Sc6SiTe5 (C2/m)

The starting structure is a guess, made by putting other elements into another crystal's structure, and relaxing or resizing it with learned potentials.

VASP relaxed the cell in r2SCAN, with PBE PAW potentials (Si, Sc_sv, Te), a 450 eV cutoff, Gaussian smearing of 0.1 eV. A copy was also relaxed with PBEsol (VASP) and the machine-learned potential SevenNet-0.

Computing times, on virtual CPUs of a shared Intel Xeon server
Method | k-points | One run
r2SCAN (VASP) | 6×6×5 | 3.3 min on 8 CPUs
PBEsol (VASP) | 6×6×5 | 4.8 min on 2 CPUs
SevenNet-0 | n/a | under 1 s on 1 CPU
One run is the wall time to compute the 12-atom cell from scratch, at fixed geometry with those k-points, plus any analysis of its bands, orbitals and charges, which differs between methods.

The density of states is a broadened average over interpolated bands, and can be 20% or more from the value at the Fermi level itself.

The crystal is monoclinic (C2/m). Its primitive cell in POSCAR format:
Sc6SiTe5
1.0
3.5804 -6.1995 -0.0051
3.5804 6.1995 -0.0051
-2.3744 0 6.7468
Si Sc Te
1 6 5
Direct
0 0 0
0.2186 0.2186 0.7683
0.7814 0.7814 0.2317
0.0748 0.3725 0.2266
0.9252 0.6275 0.7734
0.6275 0.9252 0.7734
0.3725 0.0748 0.2266
0.5 0.5 0.5
0.6652 0.3348 0
0.3348 0.6652 0
0.825 0.175 0.5
0.175 0.825 0.5

At 0 K, PBEsol finds no imaginary vibration at the zone centre.

Formation energy (eV/atom): r2SCAN gives −1.287, PBEsol gives −1.158, SevenNet-0 gives −1.190
Volume per atom (Å³): r2SCAN gives 24.95, PBEsol gives 23.82, SevenNet-0 gives 24.68
Bulk modulus (GPa): SevenNet-0 gives 64
Density of states within 0.4 eV of E_F (states/eV per atom): r2SCAN gives 0.52, PBEsol gives 0.52
Highest phonon at Γ (cm⁻¹): PBEsol gives 369, SevenNet-0 gives 312

It has no band gap in r2SCAN, and the states at the Fermi level are mainly Sc d.